Relaxed structures from a DFT study of Na in place of Li at the 180° domain wall on (11-20) in R3c LiNbO3

They can include metastable forms and reference structures, such as a clean host or a free molecule. Learned potentials proposed many of the starting structures, and made any amorphous part.

The defect with the wall at one place (Li43NaNb44O132), relaxed in r2SCAN+rVV10:
220
Lattice="9.2254 2.9541 0 -9.2254 5.9081 0 4.6119 1.4767 28.1051" pbc="T T T"
O -1.583 2.256 0.305
O -6.198 5.215 0.309
O -1.571 7.848 0.349
O 3.043 4.897 0.35
O 3.135 2.047 0.633
O -1.475 4.997 0.633
Nb -2.821 3.513 1.315
Nb 4.088 3.535 1.254
Li 0.182 3.57 1.34
Li 7.042 3.573 1.302
Nb -7.431 6.461 1.309
Li -4.435 6.524 1.339
Nb -0.528 6.49 1.254
Li 2.431 6.53 1.306
O 5.459 4.986 1.971
O 0.843 7.938 1.97
O 5.443 2.271 2.214
O 0.832 5.226 2.215
O 0.869 1.932 2.274
O -3.744 4.888 2.274
O -1.431 3.396 2.831
O -6.045 6.35 2.832
O 3.17 3.752 2.931
O -1.444 6.704 2.931
O 7.775 3.507 3.162
O 3.164 6.463 3.164
Nb -0.532 2.033 3.826
Li 2.475 2.075 3.815
Nb -5.147 4.989 3.83
Li -2.136 5.028 3.819
Nb 1.767 4.989 3.842
Li 4.749 4.985 3.849
Nb -2.847 7.944 3.841
Li 0.137 7.937 3.846
O 0.866 3.491 4.511
O -3.747 6.446 4.512
O 0.866 0.773 4.739
O -3.746 3.73 4.739
O 5.506 3.398 4.831
O 0.894 6.352 4.832
O 3.2 4.874 5.387
O -1.413 7.83 5.385
O -1.439 2.252 5.476
O -6.052 5.205 5.48
O 3.172 2.014 5.706
O -1.44 4.969 5.705
Nb -2.837 3.509 6.386
Li 0.168 3.549 6.398
Nb 4.075 3.511 6.374
Li 7.055 3.507 6.369
Nb -7.452 6.464 6.385
Li -4.44 6.505 6.401
Nb -0.539 6.469 6.371
Li 2.445 6.46 6.367
O 5.472 4.983 7.053
O 0.859 7.937 7.054
O 5.477 2.272 7.287
O 0.865 5.224 7.286
O 0.877 1.917 7.384
O -3.736 4.87 7.387
O -1.435 3.408 7.943
O -6.049 6.362 7.944
O 3.142 3.747 8.005
O -1.472 6.701 8.001
O 7.765 3.506 8.245
O 3.154 6.458 8.247
Nb -0.511 2.031 8.903
Li 2.488 2.091 8.878
Nb -5.126 4.988 8.903
Li -2.123 5.046 8.874
Li 4.74 5.049 8.911
Li 0.126 8.004 8.912
Nb 6.398 2.055 8.964
Nb 1.782 5.009 8.956
O 0.833 3.519 9.583
O -3.78 6.472 9.585
O 5.353 3.415 9.87
O 9.952 3.732 9.907
O 0.742 6.371 9.865
O 5.337 6.685 9.912
O 3.068 4.852 10.503
O 7.67 5.169 10.541
O -1.543 7.808 10.496
O 3.057 8.124 10.54
O 2.964 2.111 10.823
O -1.65 5.066 10.822
Nb -2.598 3.573 11.442
Nb -7.21 6.529 11.446
Li 1.321 3.547 11.523
Li 8.281 3.53 11.496
Nb 4.308 3.603 11.501
Li -3.299 6.496 11.529
Nb -0.296 6.547 11.502
Li 3.667 6.489 11.498
O 5.254 5.083 12.162
O 0.639 8.039 12.159
O 0.657 1.897 12.396
O -3.955 4.841 12.409
O 5.227 2.225 12.465
O 0.626 5.176 12.451
O 2.92 3.711 13.025
O -1.693 6.67 13.017
O -1.696 3.364 13.13
O -6.302 6.308 13.125
O 7.554 3.612 13.364
O 2.945 6.558 13.363
Li 3.62 2.079 14.007
Li -0.994 5.034 14.004
Nb 2.03 5.07 14.03
Li 5.961 5.089 14.035
Nb 8.953 5.083 14.021
Nb -2.593 8.03 14.013
Li 1.344 8.036 14.034
Nb 4.34 8.023 14.033
O 0.613 3.633 14.703
O -4.008 6.582 14.697
O 5.237 3.402 14.934
O 0.608 6.327 14.895
O 9.852 3.753 15.003
O 5.218 6.678 15.045
O 7.532 5.189 15.615
O 2.917 8.14 15.598
O 2.916 4.864 15.679
O -1.73 7.796 15.664
O 2.925 2.162 15.905
O -1.701 5.093 15.915
Nb -0.289 6.508 16.548
Li 8.263 3.55 16.575
Li 1.344 3.584 16.596
Nb 4.349 3.577 16.586
Li -3.286 6.541 16.582
Li 3.634 6.531 16.595
Nb 6.64 6.522 16.587
Nb 2.044 9.498 16.562
O 0.567 8.081 17.089
O 5.222 5.102 17.262
O 9.852 4.851 17.528
O 5.231 7.824 17.513
O 5.231 2.25 17.577
O 0.63 5.232 17.577
O 2.917 3.704 18.159
O -1.67 6.688 18.164
O 2.931 9.301 18.213
O 7.521 6.359 18.255
O 7.55 3.618 18.497
O 2.932 6.562 18.512
Li 3.636 2.096 19.156
Nb 2.051 5.032 19.168
Li -0.971 5.081 19.19
Li 5.924 5.07 19.176
Nb 8.931 5.092 19.152
Nb -2.569 8.008 19.161
Na 1.19 8.018 19.155
Nb 4.345 8.014 19.156
O 0.621 3.631 19.813
O -3.998 6.589 19.815
O 5.231 3.392 20.071
O 0.572 6.202 20.137
O 5.207 6.686 20.166
O 9.787 3.847 20.269
O 7.494 5.218 20.728
O 2.935 4.867 20.815
O -1.664 7.824 20.796
O 2.929 8.194 20.752
O 2.921 2.162 21.067
O -1.736 5.11 21.085
Li 1.332 3.583 21.734
Nb 4.351 3.578 21.725
Li 8.262 3.604 21.71
Li -3.293 6.517 21.733
Li 3.633 6.55 21.727
Nb 6.632 6.534 21.745
Nb -0.29 6.515 21.772
Nb 2.041 9.511 21.751
O 5.222 5.101 22.404
O 0.628 8.043 22.378
O 5.224 2.234 22.709
O 9.856 4.881 22.689
O 5.202 7.812 22.65
O 0.591 5.169 22.753
O 2.916 3.729 23.285
O -1.715 6.674 23.291
O 7.533 6.344 23.397
O 2.921 9.314 23.41
O 7.54 3.626 23.615
O 2.911 6.584 23.622
Li 3.653 2.137 24.287
Nb 6.641 2.131 24.29
Li 5.918 5.042 24.307
Li -0.965 5.08 24.296
Nb 2.035 5.067 24.284
Nb 8.941 5.085 24.31
Li 1.311 7.991 24.301
Nb 4.325 8.032 24.301
O 0.63 3.614 24.982
O -3.982 6.564 24.958
O 5.229 3.358 25.189
O 0.618 6.322 25.199
O 9.829 3.714 25.308
O 5.222 6.673 25.3
O 2.963 4.842 25.915
O 7.527 5.179 25.865
O -1.652 7.799 25.912
O 2.921 8.133 25.862
O 12.171 5.083 26.162
O 7.556 8.041 26.164
Li 1.361 3.539 26.832
Li 8.227 3.542 26.794
Nb 11.223 3.598 26.816
Li -3.252 6.49 26.822
Li 3.615 6.497 26.791
Nb 6.612 6.555 26.821
Nb 4.315 3.576 26.877
Nb -0.289 6.53 26.87
O 5.264 5.067 27.497
O 0.652 8.023 27.503
O 5.36 2.219 27.78
O 9.987 4.858 27.826
O 0.748 5.174 27.784
O 5.37 7.811 27.823

The defect with the wall at one place (Li43NaNb44O132), relaxed in r2SCAN+rVV10:
220
Lattice="9.2254 2.9541 0 -9.2254 5.9081 0 4.6119 1.4767 28.1051" pbc="T T T"
O -1.568 2.263 0.285
O 3.056 4.901 0.324
O -6.181 5.216 0.279
O -1.557 7.855 0.323
O 3.15 2.051 0.606
O -1.463 5.005 0.606
Nb 4.099 3.543 1.227
Nb -0.516 6.497 1.23
Nb -2.808 3.515 1.284
Li 0.178 3.571 1.307
Li 7.06 3.581 1.281
Nb -7.429 6.478 1.286
Li -4.427 6.529 1.313
Li 2.445 6.54 1.28
O 5.471 4.988 1.945
O 0.861 7.94 1.942
O 0.875 1.94 2.234
O 5.455 2.276 2.192
O -3.726 4.891 2.248
O 0.843 5.22 2.179
O -1.42 3.404 2.807
O -6.032 6.354 2.8
O 3.195 3.752 2.913
O -1.424 6.715 2.908
O 7.782 3.511 3.146
O 3.172 6.458 3.148
Nb -0.53 2.046 3.814
Nb 6.385 2.048 3.818
Li 2.493 2.081 3.789
Nb -5.133 4.995 3.798
Li -2.12 5.037 3.791
Nb 1.772 4.987 3.804
Li 4.764 4.983 3.819
Li 0.156 7.943 3.818
O 0.886 3.484 4.487
O -3.719 6.443 4.48
O 0.893 0.79 4.678
O -3.737 3.716 4.717
O 5.507 3.393 4.828
O 0.873 6.317 4.787
O 3.192 4.881 5.398
O -5.997 5.229 5.448
O -1.418 7.839 5.381
O -1.418 2.252 5.462
O 3.201 2.023 5.698
O -1.426 4.955 5.688
Nb 1.788 0.609 6.333
Nb -0.546 6.479 6.345
Nb -2.851 3.539 6.372
Li 0.156 3.531 6.381
Nb 4.084 3.549 6.372
Li 7.091 3.54 6.378
Li -4.44 6.484 6.366
Li 2.46 6.519 6.358
O 0.931 7.899 6.872
O 5.501 4.968 7.046
O 5.492 2.246 7.297
O 0.872 5.221 7.312
O 0.869 1.886 7.36
O -3.732 4.867 7.36
O -1.419 3.413 7.941
O -6.056 6.337 7.947
O 3.202 3.711 8.038
O -1.433 6.677 7.996
O 7.792 3.509 8.296
O 3.174 6.454 8.28
Nb 6.379 2.056 8.939
Nb -5.158 5.016 8.946
Li -2.138 5.02 8.939
Nb 1.793 4.979 8.937
Na 0.31 7.962 8.939
Li 2.47 2.034 8.975
Nb -0.552 2.084 8.953
Li 4.8 5 8.962
O 0.876 3.487 9.597
O -3.729 6.436 9.599
O 10.151 3.87 9.92
O 5.492 6.68 9.854
O 5.517 3.384 9.95
O 0.937 6.224 10.053
O 3.231 4.853 10.511
O -1.431 7.785 10.536
O 7.788 5.204 10.598
O 3.161 8.155 10.579
O 3.234 2.007 10.868
O -1.423 4.955 10.851
Li 0.166 3.535 11.519
Nb 4.091 3.536 11.529
Li 7.09 3.52 11.51
Li -4.435 6.508 11.515
Nb -0.543 6.468 11.535
Li 2.461 6.465 11.495
Nb 6.373 6.493 11.51
Nb 11.013 3.557 11.557
O 5.501 4.971 12.187
O 0.869 7.938 12.162
O 5.521 2.26 12.434
O 0.906 1.948 12.536
O -3.727 4.884 12.493
O 0.868 5.191 12.473
O -1.418 3.388 13.068
O -6.013 6.352 13.074
O 3.189 3.727 13.18
O -1.424 6.666 13.193
O 7.812 3.488 13.405
O 3.183 6.446 13.399
Li 2.46 2.037 14.08
Li -2.155 4.98 14.071
Nb 1.782 4.987 14.095
Li 4.805 5.03 14.091
Nb 8.687 5.004 14.07
Nb -2.827 7.946 14.085
Nb 4.082 7.941 14.074
Li 0.186 7.989 14.084
O -3.747 6.462 14.743
O 0.867 3.504 14.765
O 10.105 3.751 14.982
O 5.493 6.714 14.972
O 5.501 3.399 15.083
O 0.893 6.358 15.092
O 3.195 4.893 15.648
O -1.425 7.847 15.646
O 7.758 5.229 15.699
O 3.148 8.181 15.695
O 3.166 2.031 15.947
O -1.448 4.988 15.944
Nb 4.111 3.515 16.604
Li 0.135 3.58 16.616
Li 7.107 3.574 16.575
Li -4.478 6.535 16.606
Nb -0.502 6.472 16.6
Li 2.495 6.529 16.577
Nb 11.011 3.541 16.655
Nb 6.406 6.497 16.662
O 5.457 5.005 17.282
O 0.844 7.958 17.287
O 5.352 2.262 17.606
O 9.974 4.899 17.566
O 0.735 5.214 17.609
O 5.361 7.853 17.562
O 3.067 3.698 18.238
O 7.693 6.34 18.193
O -1.545 6.655 18.237
O 3.083 9.289 18.196
O 7.586 3.598 18.521
O 2.975 6.549 18.521
Nb 2.024 5.059 19.142
Nb -2.587 8.014 19.144
Li 3.679 2.065 19.194
Li -0.931 5.021 19.191
Li 5.928 5.024 19.229
Nb 8.932 5.082 19.203
Li 1.32 7.979 19.229
Nb 4.316 8.041 19.199
O 0.652 3.61 19.86
O -3.958 6.565 19.858
O 5.278 3.369 20.103
O 0.667 6.324 20.103
O 9.855 3.708 20.162
O 5.242 6.663 20.162
O 7.542 5.2 20.719
O 2.93 8.154 20.72
O 2.941 4.844 20.819
O -1.67 7.799 20.819
O 2.947 2.133 21.052
O -1.664 5.088 21.05
Li 1.362 3.61 21.737
Nb 4.344 3.606 21.731
Li 8.248 3.567 21.707
Nb 11.258 3.607 21.72
Li 3.635 6.52 21.704
Li -3.251 6.565 21.735
Nb -0.267 6.559 21.73
Nb 6.643 6.562 21.715
O 5.246 5.104 22.399
O 0.634 8.057 22.4
O 9.857 4.865 22.628
O 5.245 7.822 22.627
O 5.218 2.242 22.719
O 0.606 5.196 22.72
O 2.912 3.72 23.275
O -1.701 6.672 23.273
O 7.551 6.343 23.364
O 2.939 9.298 23.367
O 7.552 3.626 23.593
O 2.94 6.581 23.594
Li 3.667 2.133 24.257
Li 5.944 5.045 24.287
Li -0.944 5.087 24.257
Nb 2.037 5.084 24.263
Nb 8.949 5.085 24.275
Nb -2.575 8.035 24.26
Li 1.327 7.997 24.289
Nb 4.339 8.037 24.274
O 0.641 3.61 24.942
O -3.972 6.565 24.942
O 5.248 3.369 25.174
O 0.635 6.321 25.176
O 9.848 3.724 25.275
O 5.236 6.677 25.272
O 7.547 5.186 25.831
O 2.936 8.14 25.832
O 2.971 4.846 25.892
O -1.64 7.801 25.889
O 12.184 5.089 26.135
O 7.572 8.041 26.133
Li 1.372 3.545 26.8
Li 8.235 3.549 26.763
Nb 4.33 3.584 26.846
Nb 11.237 3.606 26.791
Li -3.24 6.497 26.8
Li 3.624 6.502 26.766
Nb 6.624 6.563 26.793
Nb -0.286 6.539 26.853
O 5.279 5.074 27.471
O 0.667 8.03 27.473
O 5.372 2.221 27.752
O 10.001 4.862 27.8
O 0.759 5.178 27.758
O 5.386 7.815 27.795

The defect with the wall at one place (Li43NaNb44O132), relaxed in r2SCAN+rVV10:
220
Lattice="9.2254 2.9541 0 -9.2254 5.9081 0 4.6119 1.4767 28.1051" pbc="T T T"
O -1.581 2.256 0.295
O 3.047 4.893 0.336
O -6.193 5.209 0.295
O -1.565 7.847 0.336
O 3.139 2.042 0.619
O -1.474 4.996 0.619
Nb 4.089 3.532 1.243
Nb -0.522 6.485 1.242
Nb -2.82 3.509 1.299
Li 0.183 3.568 1.326
Li 7.044 3.572 1.29
Nb -7.43 6.462 1.302
Li -4.43 6.521 1.328
Li 2.434 6.525 1.293
O 5.459 4.983 1.958
O 0.847 7.936 1.958
O 5.447 2.27 2.201
O 0.835 5.224 2.201
O 0.87 1.931 2.26
O -3.742 4.884 2.262
O -1.43 3.395 2.819
O -6.042 6.347 2.819
O 3.171 3.748 2.917
O -1.442 6.703 2.917
O 7.776 3.507 3.148
O 3.166 6.459 3.151
Nb -0.534 2.034 3.814
Li 2.477 2.073 3.801
Nb -5.144 4.986 3.82
Li -2.137 5.027 3.805
Nb 1.769 4.989 3.833
Li 4.75 4.983 3.837
Nb -2.843 7.942 3.83
Li 0.136 7.934 3.834
O 0.866 3.489 4.497
O -3.746 6.445 4.499
O 0.865 0.769 4.72
O -3.745 3.729 4.731
O 5.506 3.397 4.818
O 0.894 6.351 4.817
O 3.201 4.871 5.374
O -1.411 7.828 5.372
O -1.441 2.249 5.464
O -6.052 5.206 5.466
O 3.171 2.011 5.692
O -1.439 4.967 5.692
Nb -2.835 3.505 6.377
Nb 4.078 3.505 6.361
Li 7.058 3.502 6.36
Li 0.169 3.553 6.384
Nb -7.459 6.469 6.368
Li -4.441 6.502 6.385
Nb -0.538 6.464 6.363
Li 2.447 6.46 6.358
O 5.47 4.983 7.043
O 0.857 7.939 7.041
O 5.474 2.273 7.271
O 0.87 5.226 7.269
O 0.869 1.924 7.357
O -3.735 4.867 7.38
O -1.435 3.412 7.931
O -6.055 6.358 7.933
O 3.14 3.739 7.994
O -1.481 6.7 7.986
O 7.762 3.508 8.242
O 3.162 6.454 8.238
Nb -0.51 2.033 8.897
Li 2.467 2.082 8.868
Nb -5.127 4.993 8.888
Li -2.13 5.038 8.865
Nb 1.792 4.999 8.942
Li 4.743 5.053 8.902
Li 0.144 8.018 8.899
Nb 6.395 2.052 8.954
O 0.828 3.526 9.578
O -3.791 6.471 9.572
O 0.722 6.355 9.823
O 5.349 3.422 9.861
O 9.986 3.772 9.857
O 5.344 6.684 9.913
O 3.063 4.858 10.504
O 7.678 5.168 10.546
O -1.58 7.799 10.484
O 3.065 8.126 10.53
O 2.969 2.131 10.808
O -1.659 5.062 10.816
Nb -2.614 3.556 11.442
Nb -7.198 6.535 11.432
Li 1.327 3.546 11.529
Li 8.276 3.505 11.497
Nb 4.315 3.592 11.493
Li -3.307 6.503 11.523
Nb -0.313 6.509 11.457
Li 3.641 6.489 11.508
O 0.615 8.058 11.982
O 5.259 5.084 12.167
O 0.671 1.867 12.433
O -3.949 4.841 12.421
O 5.245 2.238 12.466
O 0.645 5.212 12.463
O 2.927 3.702 13.035
O -1.66 6.687 13.03
O -1.688 3.376 13.137
O -6.273 6.322 13.096
O 7.58 3.596 13.379
O 2.947 6.549 13.397
Li 3.631 2.079 14.029
Nb 8.928 5.105 14.038
Nb -2.578 8.022 14.042
Na 1.2 8.031 14.049
Nb 4.344 8.023 14.046
Nb 2.044 5.043 14.057
Li -0.985 5.065 14.066
Li 5.943 5.097 14.067
O 0.633 3.626 14.705
O -3.99 6.585 14.706
O 5.25 3.395 14.954
O 0.584 6.202 15.015
O 5.203 6.687 15.062
O 9.781 3.851 15.165
O 7.494 5.211 15.611
O 2.932 8.188 15.638
O 2.935 4.859 15.7
O -1.668 7.811 15.676
O 2.933 2.161 15.949
O -1.725 5.107 15.967
Li 1.336 3.586 16.618
Nb 4.356 3.577 16.61
Li 8.261 3.598 16.59
Li -3.287 6.521 16.611
Li 3.637 6.548 16.612
Nb 6.636 6.533 16.628
Nb 2.042 9.513 16.631
Nb -0.287 6.513 16.655
O 5.218 5.103 17.288
O 0.622 8.043 17.259
O 5.21 7.822 17.53
O 5.23 2.24 17.596
O 9.865 4.893 17.572
O 0.597 5.175 17.638
O 2.925 3.727 18.181
O -1.705 6.67 18.186
O 7.524 6.339 18.278
O 2.908 9.309 18.29
O 7.537 3.624 18.507
O 2.908 6.584 18.514
Li 3.635 2.11 19.178
Li -0.978 5.052 19.188
Nb 2.041 5.056 19.176
Li 5.937 5.063 19.183
Nb 8.957 5.068 19.195
Nb -2.577 8.025 19.179
Li 1.328 8.011 19.175
Nb 4.338 8.018 19.183
O -4.003 6.582 19.839
O 0.611 3.631 19.865
O 5.22 3.387 20.075
O 0.608 6.348 20.083
O 9.825 3.715 20.182
O 5.216 6.676 20.172
O 2.912 8.149 20.75
O 2.924 4.869 20.825
O 7.516 5.194 20.752
O -1.692 7.825 20.82
O 2.913 2.146 21.066
O -1.702 5.103 21.067
Li 1.339 3.577 21.745
Nb 4.34 3.583 21.736
Li 8.258 3.58 21.73
Li -3.274 6.53 21.736
Nb -0.268 6.537 21.736
Li 3.643 6.534 21.728
Nb 6.646 6.54 21.734
Nb 2.035 9.49 21.73
O 5.226 5.098 22.4
O 0.614 8.053 22.405
O 9.835 4.86 22.645
O 5.219 7.812 22.642
O 5.216 2.234 22.712
O 0.603 5.187 22.715
O 2.907 3.722 23.278
O -1.709 6.677 23.278
O 7.539 6.349 23.387
O 2.926 9.301 23.387
O 7.533 3.627 23.611
O 2.921 6.579 23.611
Li 3.652 2.13 24.275
Li 5.926 5.035 24.297
Li -0.96 5.085 24.274
Nb 2.032 5.073 24.279
Nb 8.943 5.075 24.288
Nb -2.581 8.027 24.278
Li 1.313 7.99 24.298
Nb 4.328 8.03 24.288
O 0.634 3.608 24.952
O -3.98 6.563 24.951
O 5.23 3.359 25.183
O 0.619 6.313 25.183
O 9.837 3.716 25.289
O 5.225 6.67 25.288
O 7.537 5.179 25.848
O 2.924 8.133 25.848
O 2.964 4.842 25.904
O -1.648 7.797 25.903
O 12.173 5.084 26.149
O 7.559 8.039 26.149
Li 1.362 3.533 26.814
Li 8.233 3.543 26.78
Nb 11.23 3.598 26.807
Li -3.251 6.488 26.814
Li 3.621 6.497 26.78
Nb 6.617 6.552 26.805
Nb 4.323 3.573 26.864
Nb -0.291 6.529 26.863
O 5.269 5.066 27.486
O 0.656 8.02 27.487
O 5.363 2.216 27.769
O 9.988 4.854 27.81
O 0.749 5.17 27.769
O 5.375 7.808 27.81

The defect with the wall at one place (Li43NaNb44O132), relaxed in r2SCAN+rVV10:
220
Lattice="9.2254 2.9541 0 -9.2254 5.9081 0 4.6119 1.4767 28.1051" pbc="T T T"
O -1.579 2.256 0.291
O 3.042 4.896 0.338
O -6.192 5.209 0.292
O -1.57 7.85 0.339
O 3.141 2.045 0.619
O -1.472 4.999 0.62
Nb 4.087 3.54 1.24
Nb -0.525 6.494 1.238
Nb -2.817 3.513 1.303
Li 0.178 3.57 1.326
Li 7.044 3.577 1.291
Nb -7.428 6.466 1.303
Li -4.434 6.523 1.327
Li 2.433 6.531 1.291
O 5.463 4.982 1.956
O 0.85 7.936 1.956
O 5.443 2.269 2.206
O 0.831 5.224 2.205
O 0.874 1.933 2.253
O -3.737 4.887 2.254
O -1.425 3.393 2.814
O -6.037 6.347 2.813
O 3.179 3.753 2.924
O -1.435 6.707 2.925
O 7.777 3.502 3.152
O 3.166 6.455 3.153
Nb -0.529 2.03 3.816
Li 2.488 2.073 3.806
Nb -5.143 4.985 3.82
Li -2.125 5.027 3.808
Nb 1.766 4.989 3.825
Li 4.762 4.98 3.831
Nb -2.845 7.942 3.825
Li 0.149 7.933 3.831
O 0.875 3.486 4.494
O -3.737 6.44 4.496
O 0.875 0.763 4.712
O -3.737 3.72 4.718
O 5.509 3.389 4.831
O 0.895 6.344 4.829
O 3.197 4.877 5.394
O -1.415 7.832 5.393
O -1.428 2.251 5.456
O -6.041 5.204 5.455
O 3.187 2.015 5.7
O -1.425 4.971 5.7
Nb 1.761 0.578 6.375
Nb -2.842 3.525 6.376
Li 0.148 3.533 6.377
Nb 4.077 3.526 6.364
Li 7.072 3.533 6.367
Li -4.462 6.488 6.38
Nb -0.538 6.482 6.367
Li 2.458 6.489 6.362
O 5.496 4.97 7.043
O 0.882 7.925 7.043
O 0.884 1.928 7.339
O 5.493 2.251 7.289
O 0.882 5.197 7.278
O -3.718 4.875 7.354
O -1.411 3.392 7.917
O -6.026 6.342 7.911
O 3.192 3.715 8.03
O -1.432 6.676 8.024
O 7.795 3.489 8.257
O 3.187 6.435 8.253
Nb -0.541 2.04 8.928
Li 2.46 2.033 8.902
Nb -5.149 4.992 8.911
Li -2.153 4.981 8.912
Nb 1.779 4.978 8.915
Li 4.794 5.023 8.933
Nb -2.833 7.939 8.929
Li 0.188 7.988 8.942
O 0.863 3.5 9.598
O -3.747 6.451 9.589
O 10.119 3.784 9.791
O 5.485 6.698 9.835
O 5.494 3.395 9.939
O 0.856 6.32 9.895
O 3.178 4.885 10.509
O -1.448 7.829 10.492
O 3.167 8.185 10.538
O 7.758 5.218 10.558
O 3.175 2.035 10.786
O -1.458 4.964 10.792
Li 7.117 3.558 11.443
Nb -0.506 6.456 11.436
Li 2.468 6.539 11.438
Nb 4.122 3.53 11.453
Li 0.139 3.57 11.472
Nb 11.038 3.575 11.475
Li -4.463 6.526 11.462
Nb 6.392 6.5 11.51
O 0.852 7.944 11.942
O 5.459 4.994 12.148
O 0.728 1.896 12.447
O -3.879 4.885 12.432
O 5.355 2.257 12.473
O 0.741 5.233 12.468
O -6.168 6.325 13.044
O -1.546 3.403 13.066
O 3.067 3.676 13.1
O -1.511 6.674 13.1
O 7.603 3.577 13.397
O 2.958 6.535 13.408
Nb 2.028 5.017 14.02
Nb -2.599 8 14.016
Li 3.662 2.047 14.064
Li -0.939 5.043 14.098
Li 5.892 5.039 14.117
Nb 8.885 5.104 14.075
Na 1.145 8.001 14.064
Nb 4.296 8.024 14.075
O 0.66 3.599 14.715
O -3.969 6.562 14.715
O 5.285 3.366 14.989
O 5.209 6.67 15.047
O 0.621 6.17 15.056
O 9.789 3.836 15.173
O 7.489 5.215 15.587
O 2.933 8.187 15.62
O 2.941 4.833 15.7
O -1.663 7.783 15.688
O 2.95 2.139 15.95
O -1.712 5.091 15.965
Li 1.342 3.616 16.621
Nb 4.344 3.59 16.615
Li 8.233 3.575 16.583
Nb 11.254 3.617 16.637
Li -3.278 6.55 16.614
Li 3.605 6.523 16.604
Nb 6.617 6.552 16.632
Nb -0.294 6.527 16.657
O 5.221 5.104 17.294
O 0.63 8.041 17.271
O 5.213 7.822 17.522
O 5.217 2.244 17.616
O 9.875 4.896 17.57
O 0.582 5.177 17.661
O 2.916 3.72 18.187
O -1.714 6.661 18.196
O 7.524 6.329 18.267
O 2.908 9.3 18.287
O 7.541 3.62 18.505
O 2.911 6.579 18.512
Li 3.641 2.108 19.174
Li -0.973 5.05 19.182
Nb 2.031 5.056 19.172
Li 5.939 5.06 19.184
Nb 8.955 5.065 19.197
Nb -2.583 8.024 19.175
Li 1.33 8.008 19.179
Nb 4.335 8.016 19.185
O -4.008 6.576 19.844
O 0.604 3.624 19.871
O 5.22 3.389 20.08
O 0.609 6.352 20.09
O 9.824 3.712 20.18
O 5.216 6.675 20.168
O 7.514 5.193 20.748
O 2.911 8.146 20.747
O 2.915 4.866 20.826
O -1.699 7.823 20.822
O 2.912 2.141 21.064
O -1.703 5.099 21.066
Li 1.338 3.582 21.747
Nb 4.334 3.585 21.735
Li 8.25 3.577 21.73
Li -3.276 6.535 21.738
Nb -0.274 6.539 21.737
Li 3.636 6.53 21.728
Nb 6.644 6.54 21.734
Nb 2.033 9.489 21.731
O 5.222 5.1 22.4
O 0.611 8.055 22.406
O 9.835 4.86 22.645
O 5.219 7.813 22.642
O 5.21 2.237 22.714
O 0.597 5.189 22.718
O 2.901 3.722 23.278
O -1.715 6.677 23.279
O 7.537 6.348 23.387
O 2.924 9.301 23.387
O 7.531 3.629 23.611
O 2.92 6.581 23.612
Li 3.652 2.134 24.273
Li 5.921 5.034 24.295
Li -0.961 5.089 24.273
Nb 2.03 5.075 24.279
Nb 8.942 5.078 24.286
Nb -2.583 8.029 24.278
Li 1.308 7.989 24.297
Nb 4.327 8.032 24.287
O 0.632 3.608 24.953
O -3.982 6.562 24.952
O 5.228 3.359 25.182
O 0.617 6.314 25.183
O 9.836 3.717 25.29
O 5.224 6.671 25.289
O 2.964 4.842 25.902
O 7.537 5.179 25.851
O -1.649 7.796 25.901
O 2.924 8.133 25.85
O 12.171 5.083 26.149
O 7.558 8.038 26.149
Li 1.365 3.536 26.815
Li 8.23 3.541 26.779
Nb 11.226 3.599 26.803
Li -3.248 6.49 26.814
Li 3.617 6.495 26.779
Nb 6.614 6.553 26.802
Nb 4.323 3.572 26.866
Nb -0.29 6.527 26.865
O 5.268 5.067 27.485
O 0.655 8.021 27.486
O 5.366 2.216 27.767
O 9.987 4.856 27.814
O 0.753 5.17 27.768
O 5.374 7.81 27.813
